Relaxed structures from a DFT study of the aqueous equilibrium [Hf(OH)4(H2O)2] + HSO4⁻ + H⁺ ⇌ [Hf(SO4)(OH)2(H2O)3] + H2O; ligand, in any protonation state: sulfate

They can include metastable forms and fragments. Learned potentials proposed many of the starting structures.

A dissolved species (8 H, 1 Hf, 9 O and 1 S atoms, singlet), relaxed in B3LYP-D4 in a continuum of water:
19
pbc="F F F"
Hf -0.628 0.628 -0.252
O -0.492 -1.291 0.639
S 0.509 -2.465 0.658
O -0.063 -3.537 1.458
O 1.762 -1.933 1.236
O 0.702 -2.856 -0.758
O -2.573 0.626 -0.584
O -0.053 2.227 -1.246
O -1.028 1.561 1.728
O 1.466 0.648 0.655
O 0.021 -0.612 -1.957
H -3.182 1.289 -0.937
H 1.799 -0.247 0.935
H 0.61 -0.249 -2.638
H 0.771 2.584 -1.602
H -1.841 2.067 1.89
H 2.194 1.125 0.228
H -0.318 1.965 2.255
H 0.344 -1.528 -1.708

A dissolved species (12 H, 1 Hf, 11 O and 1 S atoms, singlet), relaxed in B3LYP-D4 in a continuum of water:
25
pbc="F F F"
Hf -0.34 -0.136 -0.603
O 2.591 -0.082 1.886
S 1.531 0.94 2.038
O 0.902 1.132 0.658
O 2.048 2.223 2.495
O 0.446 0.429 2.922
O -2.191 -0.352 -1.4
O -0.518 -2.323 -1.352
O -0.395 -1.521 1.244
O 0.668 0.201 -2.326
O -0.936 2.095 -1.015
O -1.776 0.705 1.16
O 1.757 -1.273 -0.414
H -2.881 0.304 -1.229
H 0.299 -2.742 -1.67
H -1.18 -2.425 -2.055
H -0.122 -1.068 2.081
H 0.101 -2.353 1.196
H 0.26 0.759 -3.003
H -0.223 2.723 -0.808
H -1.208 2.288 -1.927
H -2.107 1.581 0.905
H -1.262 0.85 1.982
H 2.231 -0.961 0.399
H 2.307 -0.995 -1.164

A dissolved species (10 H, 1 Hf, 10 O and 1 S atoms, singlet), relaxed in B3LYP-D4 in a continuum of water:
22
pbc="F F F"
Hf -0.238 -0.096 -0.269
O 1.808 0.417 0.456
S 2.155 -0.826 1.278
O 0.809 -1.522 1.254
O 2.571 -0.469 2.621
O 3.143 -1.629 0.552
O -0.091 0.536 -2.192
O -0.938 0.447 1.859
O -2.378 0.812 -0.462
O -0.191 2.256 0.001
O -1.539 -1.645 -0.35
O 1.104 -1.619 -1.462
H 0.356 2.693 -0.672
H -0.616 1.293 -2.488
H -0.911 -0.295 2.485
H -1.197 -2.537 -0.2
H 1.963 -1.86 -1.057
H -3.001 0.209 -0.9
H -2.452 1.667 -0.916
H 1.309 -1.231 -2.33
H -1.823 0.843 1.934
H 0.158 2.557 0.857

A dissolved species (6 H, 1 Hf, 8 O and 1 S atoms, singlet), relaxed in B3LYP-D4 in a continuum of water:
16
pbc="F F F"
Hf 0.195 0.135 0.175
O -1.851 -0.556 -0.102
S -1.709 -1.206 -1.491
O -0.21 -0.914 -1.689
O -1.954 -2.631 -1.422
O -2.506 -0.504 -2.474
O 1.054 -1.195 1.367
O 0.161 2.056 -0.301
O -0.673 0.879 2.103
O 2.253 0.242 -0.715
H 2.754 -0.583 -0.836
H 0.648 2.829 0.013
H 1.752 -1.125 2.031
H -1.359 1.568 2.082
H -0.942 0.232 2.777
H 2.384 0.773 -1.519

A dissolved species (10 H, 1 Hf, 10 O and 1 S atoms, singlet), relaxed in B3LYP-D4 in a continuum of water:
22
pbc="F F F"
Hf 0 -0.17 0.379
O -2.066 -0.174 -0.16
S -2.852 -0.265 -1.48
O -4.273 -0.213 -1.155
O -2.464 -1.525 -2.135
O -2.428 0.912 -2.286
O 1.606 -1.444 1.464
O 0.097 -1.765 -0.837
O -0.319 1.641 -0.916
O -0.866 -0.515 2.168
O 2.01 0.291 -0.723
O 0.981 1.538 1.578
H -0.706 -1.941 -1.364
H 2.808 0.454 -0.193
H -0.354 -0.573 2.986
H 1.241 1.364 2.497
H 1.882 -1.151 2.348
H 0.45 1.934 -1.431
H 2.423 -1.656 0.984
H -1.091 1.529 -1.548
H 1.667 2.114 1.202
H 2.253 -0.385 -1.377

A dissolved species (6 H, 1 Hf, 8 O and 1 S atoms, singlet), relaxed in B3LYP-D4 in a continuum of water:
16
pbc="F F F"
Hf 0.051 0.544 0.33
O 0.908 -1.47 -0.031
S 0.149 -2.228 1.063
O -0.662 -1.04 1.623
O 1.059 -2.742 2.068
O -0.737 -3.224 0.494
O -1.437 1.762 0.733
O 1.488 1.281 1.441
O 1.121 1.33 -1.448
O -1.305 -0.205 -1.354
H 1.702 2.064 1.963
H -2.401 1.717 0.702
H 2.061 1.576 -1.409
H -1.949 0.393 -1.767
H 0.927 1.037 -2.355
H -0.976 -0.792 -2.054

A dissolved species with 12 outer waters (32 H, 1 Hf, 21 O and 1 S atoms, singlet), relaxed in B3LYP-D4 in a continuum of water:
55
pbc="F F F"
Hf -0.704 0.365 -0.011
O -0.582 -1.631 0.756
S 0.307 -2.859 0.555
O -0.192 -3.926 1.419
O 1.685 -2.442 0.936
O 0.251 -3.218 -0.871
O -2.639 0.407 -0.415
O -0.184 2.091 -0.952
O -1.017 1.119 1.968
O 1.454 0.323 0.678
O -0.11 -0.715 -1.819
H -3.294 1.129 -0.289
H 1.773 -0.587 0.861
H 0.647 -0.322 -2.361
H 0.727 2.419 -0.912
H -1.905 1.474 2.285
H 2.119 0.76 0.068
H -0.404 0.951 2.757
H 0.049 -1.686 -1.714
O -0.194 2.234 -3.775
H -0.302 2.173 -2.797
H -1.013 1.863 -4.137
O -0.182 -3.626 4.195
H -0.23 -3.805 3.229
H 0.117 -4.459 4.59
O -4.105 2.684 0.125
H -3.418 3.295 -0.255
H -4.964 2.991 -0.201
O 1.796 0.392 -3.2
H 2.204 -0.341 -3.719
H 1.249 0.971 -3.772
O 3.527 -1.877 -1.144
H 3.589 -0.916 -1.024
H 2.872 -2.157 -0.469
O -2.032 4.103 -0.867
H -1.325 3.408 -0.881
H -1.709 4.781 -0.255
O 0.53 0.645 4.002
H 1.219 1.32 4.105
H 1.019 -0.215 3.885
O -3.37 2.038 2.665
H -3.327 2.826 3.229
H -3.733 2.351 1.799
O 1.793 -1.73 3.721
H 1.885 -1.942 2.77
H 1.139 -2.396 4.037
O 3.024 -1.94 -3.875
H 2.399 -2.641 -4.115
H 3.161 -2.04 -2.902
O 2.996 1.554 -1.066
H 2.685 1.159 -1.919
H 3.962 1.47 -1.064
O -3.444 -2.073 -1.392
H -2.609 -2.565 -1.414
H -3.191 -1.185 -1.046

A dissolved species with 12 outer waters (32 H, 1 Hf, 21 O and 1 S atoms, singlet), relaxed in B3LYP-D4 in a continuum of water:
55
pbc="F F F"
Hf -0.819 -0.771 -0.473
O -0.731 -2.879 -0.17
S 0.251 -4.018 -0.511
O -0.39 -5.277 -0.164
O 1.464 -3.759 0.303
O 0.547 -3.9 -1.952
O -2.817 -0.694 -0.54
O -0.375 1.117 -1.018
O -0.844 -0.35 1.659
O 1.359 -1.035 -0.092
O -0.513 -1.47 -2.547
H -3.354 0.107 -0.457
H 1.695 -1.933 0.117
H -0.064 -0.805 -3.141
H 0.344 1.648 -0.603
H -1.657 0.143 1.975
H 2.13 -0.432 -0.352
H -0.065 0.198 2.012
H -0.051 -2.345 -2.591
O 0.539 0.705 -3.613
H 0.077 1.189 -4.339
H 0.204 1.076 -2.762
O 2.588 -0.834 3.615
H 2.714 -0.911 4.572
H 1.949 -1.553 3.377
O -2.436 2.664 0.046
H -3.184 2.689 -0.569
H -1.744 2.123 -0.408
O 0.687 -2.656 2.827
H 0.022 -2.022 2.501
H 1.001 -3.11 2.016
O 1.024 1.163 2.655
H 1.644 0.538 3.112
H 0.463 1.601 3.341
O 1.605 2.482 0.362
H 1.44 2.104 1.263
H 1.648 3.443 0.469
O 3.286 0.592 -0.706
H 2.836 1.405 -0.384
H 3.322 0.681 -1.691
O -0.644 2.019 -5.715
H -1.6 1.872 -5.792
H -0.553 2.983 -5.642
O -2.758 1.326 2.378
H -3.677 1.074 2.552
H -2.761 1.848 1.532
O -0.911 2.239 4.256
H -1.646 2 3.646
H -0.943 3.205 4.325
O -3.453 -3.019 0.928
H -3.428 -2.16 0.453
H -2.554 -3.353 0.768
O 3.258 0.727 -3.446
H 3.599 1.562 -3.799
H 2.278 0.767 -3.585

A dissolved species with 12 outer waters (34 H, 1 Hf, 22 O and 1 S atoms, singlet), relaxed in B3LYP-D4 in a continuum of water:
58
pbc="F F F"
Hf -0.202 0.968 -0.868
O 1.925 1.354 0.015
S 1.965 0.281 1.079
O 0.619 -0.37 0.835
O 1.994 0.896 2.413
O 3.056 -0.661 0.88
O 0.367 1.825 -2.642
O -1.502 1.2 0.985
O -2.167 2.035 -1.566
O -0.111 3.19 -0.253
O -1.525 -0.559 -1.251
O 1.081 -0.549 -1.934
H 0.55 3.732 -0.766
H 0.064 2.721 -2.844
H -1.191 1.019 1.929
H -1.311 -1.077 -2.04
H 1.176 -1.534 -1.746
H -2.986 1.57 -1.33
H -2.258 2.944 -1.238
H 1.841 -0.242 -2.468
H -2.088 1.97 1.031
H 0.143 3.321 0.7
O 0.799 3.493 2.284
H 1.28 2.648 2.41
H 0.095 3.471 2.951
O 3.757 2.797 -1.483
H 3.261 2.283 -0.811
H 3.605 2.27 -2.298
O 2.237 -3.428 1.044
H 1.349 -3.331 1.452
H 2.609 -2.524 1.074
O -0.323 -2.67 2.005
H -1.078 -2.832 1.386
H 0.022 -1.806 1.685
O 2.769 1.095 -3.46
H 2.874 1.015 -4.42
H 1.859 1.482 -3.308
O 1.348 -3.121 -1.568
H 0.478 -3.587 -1.62
H 1.684 -3.302 -0.657
O -0.697 0.828 3.454
H 0.269 0.774 3.324
H -0.966 -0.059 3.802
O 1.752 4.678 -1.514
H 1.526 4.899 -2.43
H 2.522 4.057 -1.58
O -2.293 -2.735 0.129
H -2.082 -1.868 -0.313
H -3.253 -2.722 0.347
O -1.391 -1.69 4.308
H -1.052 -2.142 3.493
H -2.35 -1.83 4.295
O -1.093 -4.416 -1.63
H -1.628 -3.851 -1.015
H -1.539 -4.352 -2.487
O -4.983 -2.793 0.802
H -5.235 -2.066 1.393
H -5.574 -2.699 0.038

A dissolved species with 12 outer waters (34 H, 1 Hf, 22 O and 1 S atoms, singlet), relaxed in B3LYP-D4 in a continuum of water:
58
pbc="F F F"
Hf 0.183 0.362 -0.713
O 2.058 0.975 0.306
S 2.555 -0.331 0.919
O 1.452 -1.261 0.452
O 2.61 -0.24 2.368
O 3.837 -0.711 0.325
O 0.301 1.548 -2.399
O -0.71 0.13 1.296
O -2.069 0.864 -0.959
O -0.238 2.504 0.093
O -0.762 -1.392 -1.307
O 1.744 -0.565 -2.135
H 0.422 3.148 -0.24
H -0.476 2.091 -2.59
H -0.49 -0.514 2.025
H -0.181 -2.135 -1.522
H 2.182 -1.356 -1.784
H -2.566 0.363 -1.65
H -2.273 1.805 -1.068
H 2.476 0.012 -2.511
H -1.559 0.562 1.556
H -0.382 2.68 1.06
O 0.197 -3.53 1.519
H -0.697 -3.456 1.126
H 0.708 -2.811 1.09
O 1.719 3.695 -1.504
H 1.303 2.937 -1.995
H 1.526 4.487 -2.028
O -4.349 -3.188 -1.441
H -3.992 -2.427 -1.957
H -5.235 -2.911 -1.164
O -0.475 -1.544 3.363
H -0.193 -2.356 2.883
H -1.451 -1.625 3.408
O 6.03 -1.343 1.94
H 5.262 -1.125 1.37
H 6.711 -1.65 1.323
O -2.37 -2.699 0.481
H -3.106 -2.992 -0.103
H -1.812 -2.132 -0.111
O -3.002 1.109 2.362
H -3.677 1.407 1.733
H -3.24 0.174 2.588
O -0.852 2.929 2.703
H -1.151 3.833 2.887
H -1.66 2.376 2.749
O 3.747 0.836 -3.113
H 4.002 1.579 -2.506
H 3.517 1.264 -3.952
O -3.221 -1.559 2.788
H -3.968 -2.063 3.142
H -2.983 -1.985 1.919
O -3.013 -1.076 -2.637
H -2.109 -1.333 -2.296
H -2.927 -0.994 -3.598
O 4.316 2.849 -1.372
H 4.915 3.521 -1.731
H 3.418 3.263 -1.388
